Relaxed structures from a DFT study of these cases:
- a full inhibitor layer of (diethylamino)trimethylsilane (bound by SiMe3(NEt2) + H* → SiC3H9* + C4H11N) on amorphous SiO2 with 4.1 OH per nm²
- an inhibitor layer of (diethylamino)trimethylsilane (bound by SiMe3(NEt2) + H* → SiC3H9* + C4H11N) on amorphous SiO2 with 4.1 OH per nm²

They can include metastable forms and reference structures, such as a clean host or a free molecule. Learned potentials proposed many of the starting structures, and made any amorphous part.

A slab (H12O60Si29), relaxed in r2SCAN+rVV10 with the first 34 atoms held:
101
Lattice="12.0481 0 0 -0.1842 12.0409 0 0 0 27.5" pbc="T T F"
H 6.495 8.504 6
H 1.397 2.37 6.221
H 5.891 4.253 6.189
H 11.44 11.547 6.235
O 0.269 11.591 6.618
O 0.771 2.226 6.933
O 8.161 3.645 7.092
H 10.633 4.226 7.212
Si 6.606 3.958 7.436
Si 6.571 8.685 7.449
Si 0.771 0.764 7.654
O 7.192 10.182 7.743
H 2.94 4.14 7.884
Si 9.444 3.98 8.027
O 5.941 2.668 8.148
O 7.549 7.546 8.092
O 5.076 8.57 8.086
O 2.237 0.405 8.21
O 6.488 5.182 8.481
O 9.145 0.083 8.704
O 11.695 0.874 8.784
O 9.067 5.368 8.81
O 3.884 10.753 8.875
O 9.703 2.679 8.951
Si 7.654 6.183 8.968
Si 7.948 10.878 9
Si 3.326 0.06 9.347
Si 10.2 1.178 9.301
Si 4.285 9.267 9.312
O 8.806 9.659 9.647
O 2.968 8.441 9.835
O 6.863 11.426 10.101
O 5.329 9.28 10.562
O 2.308 11.819 10.685
Si 3.018 4.296 9.329
O 3.021 5.892 9.451
O 4.471 1.164 9.66
Si 5.367 2.514 9.669
O 4.386 3.746 9.988
O 1.809 3.6 10.158
O 7.322 6.419 10.537
Si 2.856 7.017 10.566
O 6.531 2.623 10.807
O 10.351 1.095 10.902
Si 9.197 9.474 11.215
O 1.41 6.777 11.266
O 11.731 3.276 11.549
O 10.682 9.999 11.502
O 4.137 7.026 11.573
Si 1.299 3.309 11.669
O 9.002 7.961 11.715
Si 7.105 11.491 11.705
O 9.044 3.18 11.779
Si 10.453 2.362 11.914
Si 4.96 8.4 11.91
O 7.963 0.862 12.036
Si 7.609 2.435 12.009
Si 7.656 7.083 11.966
Si 2.012 0.279 12.143
O 8.178 10.362 12.104
O 1.949 1.914 12.218
O 0.336 11.782 12.376
O 6.407 7.997 12.49
O 1.688 4.569 12.651
Si 1.177 6.12 12.734
O 5.86 11.321 12.722
O 3.962 9.253 12.845
Si 11.423 10.577 12.816
O 7.943 6.052 13.171
O 11.71 6.14 13.333
O 2.766 11.619 13.268
O 10.73 1.831 13.407
O 0.217 9.314 13.372
O 7.127 2.763 13.518
O 1.959 7.173 13.705
O 10.362 11.23 13.88
Si 3.369 10.271 13.956
Si 1.168 8.45 14.367
Si 5.949 11.279 14.375
Si 10.295 0.705 14.475
H 8.007 10.405 14.458
Si 8.237 6.455 14.732
O 8.737 0.942 14.807
Si 11.195 6.594 14.826
O 9.704 7.179 14.764
O 6.216 0.732 14.943
Si 7.372 1.855 14.872
O 2.28 9.492 14.881
O 7.136 10.269 14.851
O 4.574 10.668 14.937
H 7.023 8.328 15.14
O 7.109 7.392 15.374
O 0.15 7.741 15.42
O 8.35 5.101 15.628
O 11.236 0.961 15.768
H 11.8 4.616 15.774
O 11.12 5.292 15.81
H 9.26 4.92 15.916
H 7.533 3.7 16.071
O 7.299 2.757 16.183
H 11.002 0.55 16.601

A slab (C9H36O60Si32), relaxed in r2SCAN+rVV10 with the first 34 atoms held:
137
Lattice="12.0481 0 0 -0.1842 12.0409 0 0 0 27.5" pbc="T T F"
H 6.495 8.504 6
H 1.397 2.37 6.221
H 5.891 4.253 6.189
H 11.44 11.547 6.235
O 0.269 11.591 6.618
O 0.771 2.226 6.933
O 8.161 3.645 7.092
H 10.633 4.226 7.212
Si 6.606 3.958 7.436
Si 6.571 8.685 7.449
Si 0.771 0.764 7.654
O 7.192 10.182 7.743
H 2.94 4.14 7.884
Si 9.444 3.98 8.027
O 5.941 2.668 8.148
O 7.549 7.546 8.092
O 5.076 8.57 8.086
O 2.237 0.405 8.21
O 6.488 5.182 8.481
O 9.145 0.083 8.704
O 11.695 0.874 8.784
O 9.067 5.368 8.81
O 3.884 10.753 8.875
O 9.703 2.679 8.951
Si 7.654 6.183 8.968
Si 7.948 10.878 9
Si 3.326 0.06 9.347
Si 10.2 1.178 9.301
Si 4.285 9.267 9.312
O 8.806 9.659 9.647
O 2.968 8.441 9.835
O 6.863 11.426 10.101
O 5.329 9.28 10.562
O 2.308 11.819 10.685
Si 3.013 4.302 9.326
O 3.041 5.898 9.45
O 4.472 1.16 9.661
Si 5.356 2.516 9.656
O 4.372 3.74 9.991
O 1.795 3.616 10.147
O 7.289 6.453 10.515
Si 2.861 7.019 10.568
O 6.542 2.64 10.758
O 10.336 1.1 10.907
Si 9.213 9.48 11.212
O 1.414 6.773 11.257
O 10.693 10.013 11.506
O 11.738 3.274 11.554
O 4.14 7.036 11.582
O 9.04 3.186 11.748
Si 1.305 3.324 11.667
O 9.006 7.962 11.703
Si 7.114 11.476 11.72
Si 10.45 2.374 11.916
Si 7.67 7.079 11.942
Si 4.971 8.405 11.918
Si 7.598 2.464 11.966
Si 1.995 0.293 12.13
O 7.897 0.881 12.07
O 8.205 10.37 12.092
O 1.971 1.928 12.199
O 0.31 11.831 12.372
O 6.41 7.964 12.53
O 1.717 4.581 12.639
Si 1.184 6.128 12.734
Si 11.38 10.639 12.831
O 5.917 11.214 12.784
O 3.99 9.255 12.877
O 7.983 5.953 13.047
O 11.727 6.134 13.33
O 2.741 11.619 13.254
O 10.692 1.879 13.424
O 7.063 2.874 13.44
O 0.181 9.394 13.424
O 1.947 7.219 13.683
O 10.305 11.32 13.855
Si 3.352 10.284 13.956
Si 1.134 8.476 14.364
Si 5.928 11.32 14.43
Si 10.209 0.767 14.496
Si 8.348 6.17 14.621
H 4.253 3.529 14.663
O 9.714 7.039 14.715
O 6.086 0.846 14.811
O 8.661 1.15 14.822
Si 7.256 1.951 14.778
H 5.191 5.024 14.792
H 6.646 7.582 14.811
H 1.948 1.727 14.941
Si 11.242 6.535 14.857
O 2.272 9.497 14.882
O 4.518 10.736 14.957
H 0.856 3.109 15.149
O 7.118 10.522 15.148
O 7.116 6.935 15.348
C 4.607 4.295 15.359
O 8.712 4.803 15.395
O 0.137 7.75 15.415
C 1.417 2.334 15.677
H 8.036 4.168 15.711
H 3.726 4.811 15.751
O 11.013 0.88 15.865
H 10.557 4.778 15.926
O 11.383 5.284 15.868
O 7.025 2.92 16.057
H 9.94 10.129 16.239
H 2.17 2.842 16.282
H 9.239 8.533 16.484
H 1.278 11.201 16.485
Si 5.613 3.566 16.743
Si 0.291 1.322 16.754
C 9.225 9.561 16.84
Si 7.533 10.307 16.767
H 4.394 1.411 16.945
H 6.168 8.254 17.12
H 8.55 0.555 17.33
C 0.928 11.799 17.329
H 6.799 0.447 17.545
H 6.739 5.655 17.455
H 5.25 9.718 17.507
C 4.684 2.217 17.623
C 6.233 9.244 17.57
C 7.554 11.946 17.658
H 11.351 3.298 17.864
C 6.197 4.847 17.949
H 9.579 9.571 17.874
H 0.237 11.18 17.906
H 1.794 12.013 17.961
H 3.772 2.633 18.061
C 11.721 2.324 18.193
H 5.271 1.792 18.439
H 5.343 5.294 18.463
H 6.469 9.11 18.629
H 10.913 1.806 18.714
H 6.847 4.405 18.708
H 7.692 11.753 18.726
H 0.474 2.507 18.914
